Relaxed structures from a DFT study of an N vacancy near the interface of Si3N4 on the polar faces of GaN

They can include metastable forms and reference structures, such as a clean host or a free molecule. Learned potentials proposed many of the starting structures, and made any amorphous part.

A periodic cell (Ga150H42N291Si100, net moment 1 μB), relaxed in HSE06:
583
Lattice="11.0371 11.4701 0 -11.9201 11.4701 0 -0.2932 -0.2245 23.9293" pbc="T T T"
H -4.231 10.29 0.03
H 7.25 10.292 0.02
N -1.758 12.705 0.445
N 9.719 12.703 0.447
N -0.414 18.103 0.537
N 0.014 6.606 0.611
N -2.298 4.398 0.69
N -2.741 15.88 0.682
N 0.759 3.567 0.836
N -0.944 9.629 0.803
N -7.174 11.091 0.775
N 4.3 11.089 0.767
N -4.927 13.438 0.818
N 6.551 13.434 0.815
N -8.08 14.187 0.841
N 3.4 14.19 0.833
N 0.32 15.041 0.833
N -5.794 16.454 0.762
N 5.691 16.454 0.765
N 1.725 20.329 0.837
N -1.383 21.107 0.79
N 3.048 5.779 0.895
N -3.174 7.356 0.942
N -6.213 8.081 0.903
N 5.262 8.079 0.901
N 2.158 8.851 0.852
N -10.233 11.903 0.861
N 1.241 11.902 0.859
N 2.615 17.249 0.884
N -3.617 18.83 0.928
N -4.061 10.403 1.017
N 7.416 10.402 1.008
Ga -2.247 10.973 1.323
Ga 9.23 10.972 1.319
Ga -3.181 13.972 1.253
Ga 8.295 13.968 1.254
Ga 0.405 1.682 1.359
Ga -0.535 4.86 1.44
Ga 4.748 6.263 1.421
Ga 1.776 7.029 1.397
Ga -1.351 7.838 1.383
Ga 0.838 10.181 1.397
Ga -5.39 11.742 1.45
Ga 6.085 11.739 1.446
Ga 2.933 12.375 1.447
Ga -0.038 13.154 1.36
Ga -6.229 14.646 1.411
Ga 5.251 14.645 1.409
Ga -0.971 16.348 1.413
Ga 4.312 17.734 1.419
Ga 1.338 18.502 1.366
Ga -1.788 19.312 1.351
Ga 0.399 21.653 1.394
Ga 2.578 4.082 1.471
Ga -3.632 5.559 1.463
Ga -7.562 9.341 1.494
Ga 3.91 9.339 1.488
Ga -8.543 12.373 1.454
Ga 2.141 15.556 1.466
Ga -4.079 17.034 1.456
Ga -4.48 8.615 1.57
Ga 6.996 8.615 1.563
N 0.353 1.741 3.339
N -1.376 7.847 3.336
N -2.26 10.94 3.304
N 9.218 10.937 3.299
N -0.088 13.215 3.338
N -3.123 13.977 3.271
N 8.354 13.973 3.273
N -0.955 16.304 3.335
N -1.816 19.316 3.313
N 2.567 3.998 3.414
N -0.515 4.825 3.357
N -3.604 5.548 3.385
N 4.814 6.316 3.391
N 1.689 7.088 3.375
N -7.57 9.365 3.414
N 3.907 9.365 3.41
N 0.812 10.124 3.371
N -5.388 11.666 3.404
N 6.089 11.664 3.399
N -8.444 12.417 3.406
N 3.033 12.419 3.4
N -6.267 14.732 3.372
N 5.211 14.732 3.369
N 2.127 15.471 3.408
N -4.047 17.02 3.378
N 4.373 17.788 3.389
N 1.248 18.56 3.353
N 0.371 21.592 3.367
N -4.477 8.613 3.473
N 7.001 8.612 3.466
Ga 0.801 3.505 4.006
Ga -2.272 4.264 3.99
Ga 3.024 5.803 3.987
Ga -0.056 6.596 4.029
Ga -3.132 7.333 4.028
Ga 2.121 8.863 4.027
Ga -0.95 9.649 3.986
Ga -4.024 10.429 4.011
Ga 7.454 10.427 4.007
Ga -10.238 11.92 3.984
Ga 1.24 11.923 3.984
Ga -1.829 12.709 3.994
Ga 9.649 12.706 3.992
Ga -4.908 13.467 3.957
Ga 6.568 13.464 3.955
Ga -8.019 14.203 4.029
Ga 3.458 14.204 4.027
Ga 0.359 14.981 3.997
Ga -2.71 15.739 3.981
Ga -5.818 16.5 4.022
Ga 5.659 16.499 4.023
Ga 2.581 17.277 3.98
Ga -0.495 18.071 4.016
Ga -3.57 18.804 4.017
Ga 1.68 20.331 4.023
Ga -1.392 21.116 3.977
Ga -6.252 8.084 4.061
Ga 5.226 8.084 4.058
Ga -7.135 11.157 4.058
Ga 4.341 11.157 4.054
N -2.267 4.272 5.94
N -0.951 9.647 5.944
N -4.912 13.455 5.93
N 6.564 13.455 5.928
N -2.705 15.744 5.933
N 2.58 17.274 5.947
N -1.393 21.114 5.936
N -1.387 1.22 5.956
N 0.808 3.506 5.959
N 3.022 5.801 5.952
N -0.068 6.579 5.973
N -3.138 7.342 5.967
N -6.253 8.094 5.995
N 5.226 8.094 5.992
N -9.348 8.872 5.971
N 2.13 8.874 5.975
N -4.024 10.413 5.963
N 7.453 10.411 5.958
N -7.135 11.156 6.001
N 4.341 11.158 5.997
N -10.232 11.924 5.959
N 1.246 11.928 5.959
N -1.827 12.693 5.958
N -8.017 14.209 5.979
N 3.46 14.212 5.977
N 0.367 14.981 5.953
N -5.804 16.501 5.963
N 5.672 16.501 5.964
N -0.508 18.051 5.963
N -3.577 18.812 5.958
Ga 0.379 1.726 6.621
Ga -2.718 2.489 6.585
Ga 2.577 4.019 6.6
Ga -0.501 4.784 6.594
Ga -3.597 5.55 6.568
Ga 4.785 6.297 6.599
Ga 1.712 7.083 6.594
Ga -1.377 7.877 6.605
Ga -4.476 8.624 6.581
Ga 7.003 8.622 6.576
Ga -7.584 9.369 6.615
Ga 3.895 9.369 6.612
Ga -10.67 10.148 6.618
Ga 0.809 10.152 6.62
Ga -2.264 10.912 6.614
Ga 9.214 10.908 6.608
Ga -5.36 11.678 6.6
Ga 6.117 11.677 6.596
Ga -8.474 12.432 6.62
Ga 3.004 12.434 6.619
Ga -0.062 13.201 6.622
Ga -3.157 13.962 6.586
Ga -6.246 14.711 6.591
Ga 5.231 14.711 6.59
Ga 2.135 15.493 6.598
Ga -0.941 16.258 6.591
Ga -4.036 17.021 6.565
Ga 4.341 17.768 6.601
Ga 1.27 18.553 6.593
Ga -1.818 19.345 6.601
N -2.722 2.494 8.538
N -0.488 4.787 8.545
N -3.6 5.563 8.504
N -6.69 6.287 8.549
N 4.79 6.285 8.546
N 1.718 7.086 8.536
N -4.482 8.627 8.524
N 6.996 8.622 8.52
N -3.161 13.966 8.539
N -6.251 14.704 8.542
N 5.225 14.705 8.542
N -0.928 16.259 8.543
N -4.04 17.032 8.502
N 1.275 18.555 8.536
N 0.388 1.722 8.593
N 2.578 4.014 8.557
N -1.371 7.903 8.554
N -7.586 9.354 8.554
N 3.893 9.354 8.55
N -10.663 10.143 8.589
N 0.817 10.148 8.591
N -2.265 10.909 8.574
N 9.213 10.903 8.569
N -5.371 11.663 8.563
N 6.105 11.661 8.557
N -8.473 12.431 8.575
N 3.004 12.435 8.575
N -0.052 13.197 8.596
N 2.136 15.488 8.557
N -1.812 19.37 8.551
Ga -2.275 4.298 9.126
Ga -0.054 6.598 9.136
Ga -3.146 7.353 9.121
Ga -6.243 8.08 9.144
Ga 5.234 8.078 9.139
Ga -2.714 15.768 9.13
Ga -0.495 18.068 9.14
Ga -3.586 18.821 9.121
Ga -1.394 1.222 9.188
Ga 0.833 3.508 9.234
Ga -5.351 5.015 9.158
Ga 3.014 5.796 9.193
Ga -9.344 8.855 9.221
Ga 2.134 8.858 9.218
Ga -4.035 10.396 9.192
Ga 7.441 10.393 9.184
Ga -7.158 11.138 9.178
Ga 4.318 11.138 9.172
Ga -1.833 12.698 9.194
Ga -4.926 13.447 9.189
Ga 6.549 13.445 9.185
Ga -8.021 14.215 9.211
Ga 3.455 14.219 9.213
Ga 0.393 14.984 9.239
Ga -5.791 16.483 9.157
Ga 2.573 17.269 9.2
Ga -0.932 9.679 9.282
Ga -10.212 11.906 9.276
Ga 1.266 11.911 9.28
Ga -1.374 21.145 9.282
N -3.134 7.374 11.036
N -3.576 18.841 11.037
N -1.418 1.234 11.126
N -2.28 4.337 11.05
N -5.335 4.98 11.11
N 3.007 5.796 11.137
N -0.059 6.63 11.055
N -6.226 8.043 11.082
N 5.245 8.039 11.076
N -7.194 11.086 11.115
N 4.278 11.087 11.107
N -1.854 12.711 11.135
N -2.719 15.806 11.055
N -5.777 16.448 11.109
N 2.567 17.272 11.146
N -0.499 18.101 11.06
N 0.828 3.518 11.23
N -9.329 8.828 11.18
N 2.147 8.832 11.175
N -4.046 10.392 11.164
N 7.426 10.386 11.153
N -4.924 13.428 11.158
N 6.549 13.426 11.152
N -8.019 14.218 11.164
N 3.455 14.225 11.169
N 0.39 14.998 11.235
N -0.923 9.74 11.315
N -10.2 11.888 11.255
N 1.278 11.895 11.262
N -1.366 21.206 11.316
Ga -0.515 4.86 11.643
Ga -2.706 2.558 11.685
Ga -3.606 5.622 11.715
Ga -6.677 6.248 11.708
Ga 4.797 6.242 11.703
Ga -1.387 7.894 11.724
Ga -4.475 8.583 11.712
Ga 6.997 8.578 11.703
Ga -7.544 9.275 11.75
Ga 3.932 9.276 11.745
Ga -5.441 11.624 11.721
Ga 6.033 11.62 11.711
Ga -3.144 14.031 11.7
Ga -0.957 16.335 11.654
Ga -4.047 17.087 11.717
Ga -1.829 19.361 11.733
Ga 0.352 1.7 11.834
Ga 1.68 7.048 11.803
Ga -0.086 13.182 11.846
Ga -6.253 14.681 11.774
Ga 5.226 14.683 11.774
Ga 1.235 18.518 11.819
Ga 2.606 4.042 11.905
Ga -2.347 10.999 11.861
Ga 9.124 10.992 11.856
Ga -8.429 12.426 11.858
Ga 3.051 12.43 11.855
Ga 2.165 15.522 11.921
Ga -10.548 10.099 12.005
Ga 0.93 10.102 12.006
H 0.206 1.484 13.374
H -8.18 12.573 13.442
H 3.318 12.587 13.444
H -0.226 12.992 13.39
N -2.534 2.94 13.536
N 5.647 11.457 13.541
N -0.678 5.19 13.577
N -3.386 5.774 13.631
N -6.453 6.093 13.603
N 5.007 6.082 13.6
N -1.477 7.815 13.621
N -4.482 8.274 13.605
N 6.979 8.263 13.592
N -5.805 11.477 13.557
N -2.966 14.415 13.552
N -1.12 16.664 13.588
N -3.834 17.234 13.633
N -1.927 19.278 13.629
N 1.406 7.128 13.722
N -7.411 8.668 13.745
N 4.057 8.666 13.74
N 0.96 18.595 13.743
N 2.949 4.245 13.779
N 2.509 15.75 13.799
N 8.569 11.444 13.919
N -2.885 11.465 13.945
N -6.343 14.59 13.875
N 5.131 14.592 13.866
H -0.014 4.524 13.998
N -9.903 9.803 13.96
N 1.564 9.811 13.963
H -0.454 16.001 14.011
Si -2.323 4.563 14.063
H -7.208 9.602 14.129
H 4.269 9.6 14.12
H -5.375 14.848 14.094
H 6.101 14.837 14.091
Si -2.76 16.036 14.08
Si -0.211 6.83 14.234
Si -3.064 7.412 14.159
Si -5.971 7.599 14.199
Si 5.491 7.59 14.19
Si -3.521 18.875 14.15
Si -0.66 18.302 14.266
H 0.436 2.621 14.416
Si -7.378 16.1 14.355
Si 4.113 16.111 14.355
Si 2.381 8.333 14.475
H -2.151 10.967 14.491
H 9.307 10.956 14.471
H 0.021 14.124 14.471
Si 1.95 19.798 14.482
Si -4.509 11.178 14.628
Si 6.944 11.161 14.61
Si -6.305 12.802 14.592
Si 5.148 12.79 14.571
Si -3.072 13.184 14.719
Si 8.382 13.161 14.684
N 0.54 3.356 15.119
Si 2.168 3.862 15.238
N 0.119 14.87 15.161
Si -10.572 10.579 15.257
Si 0.914 10.599 15.264
N -4.651 12.842 15.291
N 6.807 12.829 15.26
Si 1.741 15.384 15.273
N -10.391 12.256 15.505
N 1.082 12.279 15.507
N -2.278 4.298 15.725
N -0.784 10.629 15.716
N -2.708 15.788 15.746
N -1.236 22.093 15.679
N -8.554 14.192 15.841
N 2.931 14.212 15.843
N -1.39 1.785 15.869
N -5.764 7.646 15.91
N 5.691 7.633 15.901
N -2.98 7.858 15.876
N -4.872 10.174 15.937
N 6.576 10.162 15.919
N -7.25 11.928 15.909
N 4.21 11.925 15.902
N -1.808 13.301 15.914
N -3.454 19.321 15.856
N -0.384 6.774 15.982
N -0.831 18.256 16.015
Si -0.889 3.396 16.13
N -7.245 16.298 16.084
N 4.263 16.305 16.082
N -8.656 8.04 16.171
N 2.793 8.029 16.166
Si -1.297 14.927 16.176
Si -0.097 0.784 16.264
H -2.44 5.075 16.347
N 1.924 5.214 16.345
Si -0.532 12.268 16.291
Si -8.893 12.632 16.282
Si 2.583 12.651 16.281
Si -4.42 8.587 16.447
Si 7.032 8.579 16.434
H -2.87 16.574 16.358
N 1.511 16.726 16.408
Si -1.622 7.593 16.901
Si -7.083 7.93 16.901
Si 4.369 7.914 16.887
N -10.179 10.02 16.902
N 1.343 10.059 16.905
Si -6.191 10.867 16.926
Si 5.268 10.857 16.917
Si -2.115 19.054 16.897
H 5.987 13.527 17.049
Si -7.408 14.814 16.985
Si 4.098 14.814 16.974
Si 0.428 5.637 17.074
H -5.519 13.536 17.068
Si 3.397 5.389 17.182
Si 3.011 16.87 17.201
Si 0.053 17.222 17.157
Si -0.301 10.208 17.334
Si -0.794 21.666 17.304
N -7.217 9.576 17.526
N 4.251 9.556 17.528
N -0.418 4.119 17.569
Si 2.522 9.145 17.616
Si -8.951 9.159 17.601
N -0.851 15.687 17.616
N -6.25 13.831 17.72
N 5.255 13.827 17.697
H -4.471 6.088 17.825
H -5.109 17.528 17.841
N -9.332 12.816 17.925
N 2.158 12.842 17.925
N -1.615 20.385 17.939
N -0.139 0.323 17.994
N -1.041 8.877 17.985
N -0.557 11.796 18.018
N -1.907 6.466 18.134
N 4.028 6.692 18.08
N 7.089 8.768 18.147
N -2.517 17.906 18.092
N 3.636 18.172 18.1
N 3.462 4.006 18.196
N -4.368 8.776 18.16
N -5.07 11.601 18.183
N 6.401 11.585 18.161
N 3.074 15.482 18.2
H -9.877 12.075 18.336
H 1.623 12.1 18.347
N 0.165 18.221 18.589
H -3.184 13.616 18.696
Si -3.393 6.043 18.833
Si -3.99 17.472 18.797
Si -4.098 10.372 18.884
Si 7.372 10.365 18.866
Si -9.254 14.189 18.939
Si 2.254 14.211 18.939
Si -1.372 3.918 19.041
N -1.793 2.237 19.149
Si 5.474 12.766 19.133
N -2.264 13.685 19.118
Si -1.86 15.369 19.052
Si -6.028 12.761 19.155
N -9.353 8.846 19.334
N 2.059 8.833 19.339
H 8.24 13.689 19.283
N -3.568 15.908 19.344
Si -1.1 0.692 19.416
N -3.049 4.467 19.389
Si -0.65 6.665 19.386
Si -1.541 12.165 19.423
Si -1.349 17.989 19.378
N -2.478 10.676 19.482
N 8.982 10.684 19.493
Si -1.811 20.772 19.637
Si -4.947 8.127 19.723
Si 6.496 8.129 19.709
Si -1.343 9.309 19.676
Si 4.22 6.321 19.799
Si 3.849 17.758 19.819
N 4.555 11.422 19.944
Si 1.168 18.74 19.935
N 1.317 3.029 19.99
N -0.413 5.056 19.962
N -6.932 11.403 19.957
N 0.885 14.517 19.969
N -8.085 13.754 20.099
N 3.413 13.773 20.106
N -0.985 16.453 20.077
N 2.458 5.938 20.232
Si 1.434 7.359 20.151
N 4.88 7.946 20.244
N -6.541 16.4 20.172
N 5.004 16.392 20.175
N -4.43 18.335 20.248
N -3.94 6.873 20.258
N -6.558 7.928 20.268
N -4.818 9.758 20.323
N 6.645 9.757 20.308
N 6.001 13.983 20.333
N 2.134 17.341 20.269
N -2.028 19.25 20.318
Si -4.352 4.106 20.431
N -1.559 7.804 20.369
N -5.528 13.975 20.361
Si -4.821 15.539 20.438
N -9.772 11.791 20.51
N 1.715 11.821 20.491
Si 1.152 4.676 20.611
N -0.006 9.923 20.612
Si -9.749 10.064 20.573
Si 1.726 10.1 20.562
Si 0.694 16.139 20.611
N -0.458 21.36 20.574
Si -7.037 14.852 20.75
Si -6.68 9.743 20.801
Si 4.791 9.76 20.784
Si -8.138 12.202 20.801
Si 3.351 12.217 20.794
Si 4.488 14.844 20.75
Si 0.701 13.091 21.049
Si 1.137 1.598 21.068
H -0.365 10.726 21.139
N -0.918 12.423 21.138
H -0.815 22.172 21.096
N -0.474 0.914 21.158
Si -2.756 7.383 21.492
Si -3.233 18.848 21.467
N 0.254 18.834 21.544
H -0.291 19.694 21.491
N 3.149 9.913 21.641
N -8.327 9.887 21.666
H 0.175 8.332 21.829
N 0.745 7.488 21.874
Si -4.207 10.092 21.926
Si 7.265 10.098 21.908
N -3.54 11.753 22.146
N 7.933 11.754 22.148
N -4.11 4.324 22.177
N -4.567 15.79 22.174
N 0.763 4.845 22.322
N 8.197 8.747 22.32
N 0.334 16.306 22.32
N -1.914 6.022 22.381
N -3.281 8.742 22.352
N -5.94 10.153 22.402
N 5.534 10.156 22.389
N -7.415 15.109 22.411
N 4.094 15.105 22.407
N -2.378 17.501 22.359
Si -1.661 1.253 22.51
N 1.679 2.308 22.548
N -1.354 3.033 22.519
H -4.346 12.3 22.466
H 7.134 12.293 22.497
N -7.842 12.412 22.476
N 3.643 12.419 22.47
Si -2.107 12.735 22.507
N 1.242 13.783 22.537
N -1.8 14.51 22.526
H -5.993 6.125 22.572
H 5.472 6.124 22.569
Si -0.612 17.708 22.64
Si -0.164 6.247 22.734
Si -2.504 4.398 22.845
Si -2.956 15.872 22.837
Si 4.058 10.835 22.946
Si -6.146 16.197 22.941
Si 5.351 16.199 22.944
Si 0.38 3.363 23.041
Si -7.42 10.83 22.954
Si -8.493 13.876 23.05
Si 2.995 13.885 23.041
Si -0.06 14.829 23.041
H -1.318 9.38 23.714
H 1.487 20.107 23.747
H -1.745 20.868 23.701
H -6.462 7.909 23.815
H 5.01 7.904 23.812
H 1.891 8.589 23.76
H -3.961 18.763 23.849
H -3.511 7.297 23.862
